Relaxed structures: amorphous Y0.8Al0.2O0.91N0.39 on 4H-SiC

The learned potential PET-MAD made the insulator by melting and quenching. DFT then relaxed each cell, the stacks only partly.

A periodic stack with two interfaces, and hydrogen caps where the channel is cut (Al9C120H24N21O48Si120Y36), relaxed in r2SCAN:
378
Lattice="9.2284 5.328 0 -9.2284 5.328 0 0 0 46.9812" pbc="T T T"
Si -3.102 5.261 0.03
Si -0.053 5.321 0.003
Si 6.147 5.329 0.012
Si 4.572 2.691 0.111
Si 1.522 2.651 0.406
C -3.072 1.775 0.606
C -0.022 1.75 0.592
C -1.548 4.416 0.646
C -7.706 4.452 0.57
C 1.539 4.451 0.601
C -3.131 7.073 0.61
C -0.068 7.097 0.581
C 3.054 7.128 0.582
C -1.541 9.758 0.561
C -4.642 4.419 0.652
C 4.609 4.461 0.676
C -6.168 7.09 0.689
Si -3.078 1.779 2.495
Si -0.011 1.763 2.54
Si -4.624 4.428 2.516
Si -1.546 4.438 2.513
Si 1.542 4.451 2.55
Si 4.62 4.452 2.533
Si -3.075 7.099 2.498
Si -0.021 7.108 2.469
Si 3.075 7.112 2.476
Si -1.531 9.757 2.47
Si 1.534 9.762 2.473
Si -6.149 7.093 2.581
C -1.538 0.888 3.142
C 1.538 0.888 3.142
C -6.152 3.552 3.142
C -3.076 3.552 3.142
C 0 3.552 3.142
C 3.076 3.552 3.142
C 6.152 3.552 3.142
C -4.614 6.216 3.142
C -1.538 6.216 3.142
C 1.538 6.216 3.142
C 4.614 6.216 3.142
C 0 8.88 3.142
Si -1.538 0.888 5.036
Si 1.538 0.888 5.036
Si -6.152 3.552 5.036
Si -3.076 3.552 5.036
Si 0 3.552 5.036
Si 3.076 3.552 5.036
Si 6.152 3.552 5.036
Si -4.614 6.216 5.036
Si -1.538 6.216 5.036
Si 1.538 6.216 5.036
Si 4.614 6.216 5.036
Si 0 8.88 5.036
C -3.076 1.776 5.666
C 0 1.776 5.666
C 3.076 1.776 5.666
C -7.69 4.44 5.666
C -4.614 4.44 5.666
C -1.538 4.44 5.666
C 1.538 4.44 5.666
C 4.614 4.44 5.666
C 7.69 4.44 5.666
C -3.076 7.104 5.666
C 0 7.104 5.666
C 3.076 7.104 5.666
Si -3.076 1.776 7.554
Si 0 1.776 7.554
Si 3.076 1.776 7.554
Si -7.69 4.44 7.554
Si -4.614 4.44 7.554
Si -1.538 4.44 7.554
Si 1.538 4.44 7.554
Si 4.614 4.44 7.554
Si 7.69 4.44 7.554
Si -3.076 7.104 7.554
Si 0 7.104 7.554
Si 3.076 7.104 7.554
C 0 0 8.178
C -4.614 2.664 8.178
C -1.538 2.664 8.178
C 1.538 2.664 8.178
C 4.614 2.664 8.178
C -6.152 5.328 8.178
C -3.076 5.328 8.178
C 0 5.328 8.178
C 3.076 5.328 8.178
C 6.152 5.328 8.178
C -1.538 7.992 8.178
C 1.538 7.992 8.178
Si 0 0 10.071
Si -4.614 2.664 10.071
Si -1.538 2.664 10.071
Si 1.538 2.664 10.071
Si 4.614 2.664 10.071
Si -6.152 5.328 10.071
Si -3.076 5.328 10.071
Si 0 5.328 10.071
Si 3.076 5.328 10.071
Si 6.152 5.328 10.071
Si -1.538 7.992 10.071
Si 1.538 7.992 10.071
C -3.076 1.776 10.702
C 0 1.776 10.702
C 3.076 1.776 10.702
C -7.69 4.44 10.702
C -4.614 4.44 10.702
C -1.538 4.44 10.702
C 1.538 4.44 10.702
C 4.614 4.44 10.702
C 7.69 4.44 10.702
C -3.076 7.104 10.702
C 0 7.104 10.702
C 3.076 7.104 10.702
H -3.076 1.776 11.772
H 0 1.776 11.772
H 3.076 1.776 11.772
H -7.69 4.44 11.772
H -4.614 4.44 11.772
H -1.538 4.44 11.772
H 1.538 4.44 11.772
H 4.614 4.44 11.772
H 7.69 4.44 11.772
H -3.076 7.104 11.772
H 0 7.104 11.772
H 3.076 7.104 11.772
H -3.076 1.776 15.632
H 0 1.776 15.632
H 3.076 1.776 15.632
H -7.69 4.44 15.632
H -4.614 4.44 15.632
H -1.538 4.44 15.632
H 1.538 4.44 15.632
H 4.614 4.44 15.632
H 7.69 4.44 15.632
H -3.076 7.104 15.632
H 0 7.104 15.632
H 3.076 7.104 15.632
C -3.076 1.776 16.702
C 0 1.776 16.702
C 3.076 1.776 16.702
C -7.69 4.44 16.702
C -4.614 4.44 16.702
C -1.538 4.44 16.702
C 1.538 4.44 16.702
C 4.614 4.44 16.702
C 7.69 4.44 16.702
C -3.076 7.104 16.702
C 0 7.104 16.702
C 3.076 7.104 16.702
Si 0 0 17.333
Si -4.614 2.664 17.333
Si -1.538 2.664 17.333
Si 1.538 2.664 17.333
Si 4.614 2.664 17.333
Si -6.152 5.328 17.333
Si -3.076 5.328 17.333
Si 0 5.328 17.333
Si 3.076 5.328 17.333
Si 6.152 5.328 17.333
Si -1.538 7.992 17.333
Si 1.538 7.992 17.333
C 0 0 19.227
C -4.614 2.664 19.227
C -1.538 2.664 19.227
C 1.538 2.664 19.227
C 4.614 2.664 19.227
C -6.152 5.328 19.227
C -3.076 5.328 19.227
C 0 5.328 19.227
C 3.076 5.328 19.227
C 6.152 5.328 19.227
C -1.538 7.992 19.227
C 1.538 7.992 19.227
Si -3.076 1.776 19.85
Si 0 1.776 19.85
Si 3.076 1.776 19.85
Si -7.69 4.44 19.85
Si -4.614 4.44 19.85
Si -1.538 4.44 19.85
Si 1.538 4.44 19.85
Si 4.614 4.44 19.85
Si 7.69 4.44 19.85
Si -3.076 7.104 19.85
Si 0 7.104 19.85
Si 3.076 7.104 19.85
C -3.076 1.776 21.738
C 0 1.776 21.738
C 3.076 1.776 21.738
C -7.69 4.44 21.738
C -4.614 4.44 21.738
C -1.538 4.44 21.738
C 1.538 4.44 21.738
C 4.614 4.44 21.738
C 7.69 4.44 21.738
C -3.076 7.104 21.738
C 0 7.104 21.738
C 3.076 7.104 21.738
Si -1.538 0.888 22.369
Si 1.538 0.888 22.369
Si -6.152 3.552 22.369
Si -3.076 3.552 22.369
Si 0 3.552 22.369
Si 3.076 3.552 22.369
Si 6.152 3.552 22.369
Si -4.614 6.216 22.369
Si -1.538 6.216 22.369
Si 1.538 6.216 22.369
Si 4.614 6.216 22.369
Si 0 8.88 22.369
C -1.538 0.888 24.262
C 1.538 0.888 24.262
C -6.152 3.552 24.262
C -3.076 3.552 24.262
C 0 3.552 24.262
C 3.076 3.552 24.262
C 6.152 3.552 24.262
C -4.614 6.216 24.262
C -1.538 6.216 24.262
C 1.538 6.216 24.262
C 4.614 6.216 24.262
C 0 8.88 24.262
Si -3.079 1.781 24.857
Si 0.01 1.777 24.899
Si -4.618 4.449 24.92
Si -1.532 4.441 24.932
Si 1.546 4.443 24.901
Si 4.604 4.428 24.862
Si -7.69 4.452 24.881
Si -6.139 7.106 24.912
Si -3.074 7.096 24.936
Si 0.003 7.102 24.909
Si 3.079 7.106 24.881
Si -1.53 9.753 24.854
C -7.695 4.473 26.729
C 3.112 7.114 26.74
C -3.072 1.777 26.811
C 0.017 1.77 26.776
C 3.117 1.8 26.781
C 1.581 4.446 26.779
C 4.61 4.428 26.77
C -4.609 4.461 26.827
C -3.049 7.099 26.836
C 0.038 7.117 26.796
C -1.526 9.739 26.775
C -1.52 4.432 26.86
Si 6.156 5.294 27.019
Si -1.495 2.629 27.441
Si -4.639 2.691 27.419
Si 1.574 2.659 27.389
Si 0.065 5.334 27.413
Si -6.188 5.37 27.405
Si 3.105 5.373 27.43
Si 1.609 8.047 27.355
Si 0.003 10.647 27.417
Si -3.064 5.341 27.519
Si -1.509 7.961 27.473
Si -4.571 7.993 27.561
O 1.817 8.159 28.936
O 1.565 2.636 29.017
O 9.086 5.25 29.016
O -6.306 5.427 29.027
O 0.181 5.353 29.048
O 3.239 5.426 29.047
O -1.583 2.466 29.074
O -4.554 2.714 29.072
O -1.41 7.954 29.108
N 4.71 2.804 29.246
O -3.098 5.339 29.178
Y 0.474 7.293 30.232
Y 3.03 3.726 30.323
Y 5.898 6.779 30.271
Y -4.88 4.611 30.376
Y 1.014 0.916 30.486
Y -0.886 4.082 30.511
Y -2.891 7.448 30.755
O -2.862 3.154 31.351
O -1.031 6.071 31.365
O 0.845 3.002 31.455
O -6.496 5.603 31.735
O 4.476 6.249 31.949
O -3.788 5.786 32.043
O 4.361 3.173 32.085
N 1.55 7.565 32.27
O -1.835 8.408 32.51
N -0.203 0.319 32.613
Al 3.262 7.281 32.802
Y -3.033 4.176 33.247
Y -5.318 6.756 33.202
Y -0.288 6.783 33.337
Y -7.665 4.425 33.393
Y 0.39 2.347 33.54
O -5.265 3.487 33.454
Y 4.666 4.711 33.591
Al -1.288 9.737 33.602
O -0.889 4.353 33.651
O 2.322 3.946 34.21
O 3.426 6.444 34.416
O -7.068 6.421 34.467
N -0.048 8.802 34.701
N 6.539 4.778 34.824
Al 2.224 5.42 35.243
N -3.259 4.342 35.516
O -4.454 7.697 35.464
O -0.563 2.235 35.575
N 0.604 6.106 35.651
Y -4.838 2.808 35.752
Y -0.97 4.375 35.897
Al -2.917 8.616 35.957
Y 2.657 2.692 36.051
Al -0.178 7.705 36.138
N -1.945 7.138 36.681
N 2.992 4.83 36.82
Y 7.525 6.128 36.759
Y -3.881 5.783 36.992
O 5.453 6.998 37.288
O -5.532 4.053 37.373
O 6.433 4.216 37.536
O 2.393 1.484 37.789
O 0.526 8.232 37.752
N 0.143 3.879 38.04
Y 1.323 5.936 38.058
Y -7.495 4.746 38.281
Y 4.567 5.168 38.29
N -0.164 0.772 38.701
Al 0.986 2.294 38.657
O -2.964 4.703 38.786
Y -1.666 7.991 38.798
Al -1.202 4.474 39.13
Y -4.601 2.889 39.207
N 3.02 6.336 39.681
N -0.458 6.204 39.811
O 5.905 6.371 39.858
O -3.516 7.588 39.977
O 1.914 2.804 40.127
O -6.395 4.058 40.109
Y -1.348 1.451 40.609
N -1.285 3.626 40.788
Y 0.805 4.44 41.03
Y -2.718 5.711 41.056
Y 1.254 7.702 41.13
Y 3.809 2.523 41.356
Y 4.801 6.024 41.682
Al -5.625 4.303 41.776
N -4.577 2.85 42.166
N -4.88 5.925 42.19
O -0.564 8.498 42.326
O 6.989 6.328 42.565
N 1.516 5.963 42.664
O 2.122 9.263 42.671
N 4.912 3.947 42.883
O 1.779 2.443 43.005
O -2.074 5.579 43.069
Y 7.488 4.52 43.723
Y -2.804 3.33 43.797
Y -7.502 5.706 43.859
Y -0.369 6.912 43.954
Y 2.983 7.481 44.079
Y 1.598 4.26 44.19
Y -3.788 6.667 44.161
Al 4.628 4.377 44.633
N -1.933 7.963 45.123
O -0.031 0.079 45.202
N 3.195 5.34 45.227
N 1.295 8.028 45.198
O -1.462 2.633 45.306
O -4.492 2.693 45.301
O 6.026 5.234 45.347
O -3.139 5.062 45.402
O 0.013 5.169 45.359
O -6.02 5.562 45.353
O 4.362 2.807 45.463
Si -1.643 7.976 46.807
Si -4.604 2.666 46.941
Si -1.546 2.667 46.913
Si 3.108 5.372 46.939
Si 1.455 7.995 46.858
Si -0.011 10.626 46.861
Si -6.143 5.318 46.972

A periodic stack with two interfaces, and hydrogen caps where the channel is cut (Al9C120H24N21O48Si120Y36), relaxed in r2SCAN:
378
Lattice="9.2284 5.328 0 -9.2284 5.328 0 0 0 47.1367" pbc="T T T"
Si -1.486 2.682 0.017
Si 1.567 2.69 -0.004
Si 3.101 5.318 0.052
Si -6.178 5.397 0.098
Si -4.627 2.682 0.386
C 7.681 4.445 0.538
C -3.061 1.794 0.614
C 0.02 1.779 0.634
C 4.635 4.443 0.629
C -7.696 4.452 0.61
C -1.538 4.451 0.595
C 1.54 4.465 0.629
C -3.065 7.087 0.584
C -0.002 7.114 0.574
C 3.058 7.111 0.627
C 3.087 1.82 0.677
C -4.626 4.464 0.652
Si 0.01 1.775 2.508
Si 3.075 1.789 2.527
Si 1.537 4.44 2.51
Si 4.622 4.428 2.508
Si -1.534 4.451 2.493
Si -3.067 7.1 2.473
Si -0.005 7.108 2.472
Si -1.543 9.76 2.466
Si 1.528 9.769 2.499
Si -3.067 1.773 2.552
Si -4.614 4.452 2.562
Si 3.063 7.104 2.55
C -1.538 0.888 3.142
C 1.538 0.888 3.142
C -6.152 3.552 3.142
C -3.076 3.552 3.142
C 0 3.552 3.142
C 3.076 3.552 3.142
C 6.152 3.552 3.142
C -4.614 6.216 3.142
C -1.538 6.216 3.142
C 1.538 6.216 3.142
C 4.614 6.216 3.142
C 0 8.88 3.142
Si -1.538 0.888 5.036
Si 1.538 0.888 5.036
Si -6.152 3.552 5.036
Si -3.076 3.552 5.036
Si 0 3.552 5.036
Si 3.076 3.552 5.036
Si 6.152 3.552 5.036
Si -4.614 6.216 5.036
Si -1.538 6.216 5.036
Si 1.538 6.216 5.036
Si 4.614 6.216 5.036
Si 0 8.88 5.036
C -3.076 1.776 5.666
C 0 1.776 5.666
C 3.076 1.776 5.666
C -7.69 4.44 5.666
C -4.614 4.44 5.666
C -1.538 4.44 5.666
C 1.538 4.44 5.666
C 4.614 4.44 5.666
C 7.69 4.44 5.666
C -3.076 7.104 5.666
C 0 7.104 5.666
C 3.076 7.104 5.666
Si -3.076 1.776 7.554
Si 0 1.776 7.554
Si 3.076 1.776 7.554
Si -7.69 4.44 7.554
Si -4.614 4.44 7.554
Si -1.538 4.44 7.554
Si 1.538 4.44 7.554
Si 4.614 4.44 7.554
Si 7.69 4.44 7.554
Si -3.076 7.104 7.554
Si 0 7.104 7.554
Si 3.076 7.104 7.554
C 0 0 8.178
C -4.614 2.664 8.178
C -1.538 2.664 8.178
C 1.538 2.664 8.178
C 4.614 2.664 8.178
C -6.152 5.328 8.178
C -3.076 5.328 8.178
C 0 5.328 8.178
C 3.076 5.328 8.178
C 6.152 5.328 8.178
C -1.538 7.992 8.178
C 1.538 7.992 8.178
Si 0 0 10.071
Si -4.614 2.664 10.071
Si -1.538 2.664 10.071
Si 1.538 2.664 10.071
Si 4.614 2.664 10.071
Si -6.152 5.328 10.071
Si -3.076 5.328 10.071
Si 0 5.328 10.071
Si 3.076 5.328 10.071
Si 6.152 5.328 10.071
Si -1.538 7.992 10.071
Si 1.538 7.992 10.071
C -3.076 1.776 10.702
C 0 1.776 10.702
C 3.076 1.776 10.702
C -7.69 4.44 10.702
C -4.614 4.44 10.702
C -1.538 4.44 10.702
C 1.538 4.44 10.702
C 4.614 4.44 10.702
C 7.69 4.44 10.702
C -3.076 7.104 10.702
C 0 7.104 10.702
C 3.076 7.104 10.702
H -3.076 1.776 11.772
H 0 1.776 11.772
H 3.076 1.776 11.772
H -7.69 4.44 11.772
H -4.614 4.44 11.772
H -1.538 4.44 11.772
H 1.538 4.44 11.772
H 4.614 4.44 11.772
H 7.69 4.44 11.772
H -3.076 7.104 11.772
H 0 7.104 11.772
H 3.076 7.104 11.772
H -3.076 1.776 15.632
H 0 1.776 15.632
H 3.076 1.776 15.632
H -7.69 4.44 15.632
H -4.614 4.44 15.632
H -1.538 4.44 15.632
H 1.538 4.44 15.632
H 4.614 4.44 15.632
H 7.69 4.44 15.632
H -3.076 7.104 15.632
H 0 7.104 15.632
H 3.076 7.104 15.632
C -3.076 1.776 16.702
C 0 1.776 16.702
C 3.076 1.776 16.702
C -7.69 4.44 16.702
C -4.614 4.44 16.702
C -1.538 4.44 16.702
C 1.538 4.44 16.702
C 4.614 4.44 16.702
C 7.69 4.44 16.702
C -3.076 7.104 16.702
C 0 7.104 16.702
C 3.076 7.104 16.702
Si 0 0 17.333
Si -4.614 2.664 17.333
Si -1.538 2.664 17.333
Si 1.538 2.664 17.333
Si 4.614 2.664 17.333
Si -6.152 5.328 17.333
Si -3.076 5.328 17.333
Si 0 5.328 17.333
Si 3.076 5.328 17.333
Si 6.152 5.328 17.333
Si -1.538 7.992 17.333
Si 1.538 7.992 17.333
C 0 0 19.227
C -4.614 2.664 19.227
C -1.538 2.664 19.227
C 1.538 2.664 19.227
C 4.614 2.664 19.227
C -6.152 5.328 19.227
C -3.076 5.328 19.227
C 0 5.328 19.227
C 3.076 5.328 19.227
C 6.152 5.328 19.227
C -1.538 7.992 19.227
C 1.538 7.992 19.227
Si -3.076 1.776 19.85
Si 0 1.776 19.85
Si 3.076 1.776 19.85
Si -7.69 4.44 19.85
Si -4.614 4.44 19.85
Si -1.538 4.44 19.85
Si 1.538 4.44 19.85
Si 4.614 4.44 19.85
Si 7.69 4.44 19.85
Si -3.076 7.104 19.85
Si 0 7.104 19.85
Si 3.076 7.104 19.85
C -3.076 1.776 21.738
C 0 1.776 21.738
C 3.076 1.776 21.738
C -7.69 4.44 21.738
C -4.614 4.44 21.738
C -1.538 4.44 21.738
C 1.538 4.44 21.738
C 4.614 4.44 21.738
C 7.69 4.44 21.738
C -3.076 7.104 21.738
C 0 7.104 21.738
C 3.076 7.104 21.738
Si -1.538 0.888 22.368
Si 1.538 0.888 22.368
Si -6.152 3.552 22.368
Si -3.076 3.552 22.368
Si 0 3.552 22.368
Si 3.076 3.552 22.368
Si 6.152 3.552 22.368
Si -4.614 6.216 22.368
Si -1.538 6.216 22.368
Si 1.538 6.216 22.368
Si 4.614 6.216 22.368
Si 0 8.88 22.368
C -1.538 0.888 24.262
C 1.538 0.888 24.262
C -6.152 3.552 24.262
C -3.076 3.552 24.262
C 0 3.552 24.262
C 3.076 3.552 24.262
C 6.152 3.552 24.262
C -4.614 6.216 24.262
C -1.538 6.216 24.262
C 1.538 6.216 24.262
C 4.614 6.216 24.262
C 0 8.88 24.262
Si -1.54 4.45 24.848
Si 6.145 7.097 24.828
Si 0.002 1.764 24.854
Si -4.619 4.442 24.869
Si 1.542 4.442 24.913
Si 4.617 4.438 24.927
Si -6.154 7.1 24.916
Si -3.067 7.104 24.927
Si 0.001 7.107 24.938
Si 3.069 7.092 24.908
Si -1.534 9.756 24.91
Si 1.537 9.757 24.911
C -0.011 1.742 26.725
C -4.626 4.428 26.738
C -1.549 4.445 26.696
C 6.144 7.095 26.664
C 1.532 4.431 26.815
C 4.636 4.432 26.834
C -3.061 7.081 26.841
C 3.074 7.072 26.797
C -1.521 9.746 26.809
C 1.54 9.737 26.83
C -6.173 7.086 26.859
C 0.002 7.097 26.857
Si -1.569 2.671 27.172
Si 4.632 7.96 27.282
Si 1.479 2.661 27.374
Si -6.145 5.282 27.421
Si -3.081 5.276 27.368
Si -0.039 5.302 27.419
Si 6.199 5.365 27.385
Si 0.003 10.627 27.403
Si 3.088 5.307 27.542
Si 1.56 7.944 27.522
Si -4.597 7.973 27.485
Si -1.526 7.99 27.581
O -1.571 2.656 28.795
O -4.532 2.705 28.923
O 1.204 2.554 29.045
O -3.093 5.089 29.016
O -0.174 5.203 29.035
O 6.324 5.587 28.992
O 0.028 0.113 29.116
O -6.09 5.127 29.122
N -4.59 7.904 29.197
N 3.092 5.26 29.253
N 1.702 7.989 29.277
N -1.492 8.059 29.314
Al -0.325 1.785 29.607
Al 3.317 8.733 29.771
Y 4.955 4.604 30.171
Y 2.937 1.798 30.296
Y -2.995 6.762 30.346
Y -2.881 3.314 30.396
Y 1.305 5.388 30.446
Y 0.116 8.779 30.492
O -0.979 2.145 31.177
O -5.06 3.297 31.331
O 1.827 3.49 31.737
O -2.563 5.012 31.835
N -4.849 7.003 31.956
O 0.508 6.952 32.043
O 5.329 4.593 32.388
O -7.069 4.46 32.773
Y -4.801 4.981 32.845
Y 0.162 2.522 32.98
Y 3.523 3.446 33.219
Y 2.461 7.534 33.215
O -0.681 0.463 33.646
Y -1.428 5.803 33.56
Y 6.766 4.616 33.943
O 2.915 5.535 34.1
O 1.929 1.919 34.246
O -4.889 2.957 34.331
N -0.805 3.854 34.447
Y -8.066 5.154 34.537
O -3.319 5.268 34.554
O -1.766 7.969 34.639
Y -2.873 2.972 35.135
O 1.51 8.266 35.054
N 4.127 3.225 35.556
O 6.101 5.837 35.639
Al 2.716 2.064 35.849
Y -3.573 6.853 36.046
Y 3.738 5.32 36.088
Y -5.775 3.594 36.262
Y -0.28 8.038 36.35
N -5.82 5.781 36.381
Y 0.134 4.271 36.502
O -1.274 6.096 36.617
O 0.398 10.169 36.734
O 1.29 2.349 36.914
N -3.627 3.127 37.249
O 1.737 5.475 37.216
Al 6.64 5.409 37.303
O -2.038 9.042 37.62
Al 0.415 1.03 37.702
O 2.605 7.839 37.874
N -1.361 1.129 38.174
O 5.071 5.355 38.176
O -3.728 6.799 38.314
Al -2.17 2.758 38.376
O -0.862 3.935 38.441
Y -5.771 5.937 38.701
Al 1.638 6.55 38.668
Y -1.768 5.873 38.807
Y 4.381 7.415 39.144
O -8.013 5.897 39.254
N 0.008 7.251 39.312
Y -0.463 9.513 39.28
Y 5.462 3.425 39.398
O -2.889 2.789 40.039
N 2.701 6.111 40.097
O 3.504 2.535 40.161
N -5.646 4.275 40.279
N -1.961 8.891 40.731
Y 2.17 4.119 41.003
O -2.241 5.958 40.992
Al -1.048 7.295 41.171
Y -1.218 2.005 41.357
Y 2.272 7.93 41.478
Y -3.791 4.314 41.617
Y -6.804 6.035 41.55
O 0.903 2.359 41.946
N 0.022 6.992 42.671
N 1.433 9.817 42.665
N -1.896 3.525 42.797
O 2.838 4.66 42.886
N 4.152 7.888 42.911
O -5.018 5.847 43.051
O 7.666 6.059 43.072
Y -0.393 9.117 43.847
Y -1.566 5.493 43.903
Y -3.066 2.117 44.087
Y 0.199 1.897 44.193
Y -6.262 3.963 44.184
Y 4.537 4.366 44.222
Y 1.618 6.094 44.191
Al -4.638 6.295 44.746
N -3.27 5.194 45.323
N 1.573 8.018 45.322
O 0.054 0.051 45.445
O 0.002 5.274 45.435
O 5.986 5.527 45.448
O -1.511 7.919 45.365
N -4.589 7.963 45.385
O -1.455 2.61 45.53
O 1.565 2.73 45.523
O 3.169 5.372 45.561
O -6.047 5.555 45.612
Si -3.08 5.31 47.028
Si -1.547 7.97 47
Si 1.516 8.021 47.015
Si 0.007 0.016 47.087
Si 0.003 5.333 47.105
Si 6.135 5.342 47.079
Si -4.596 7.992 47.087
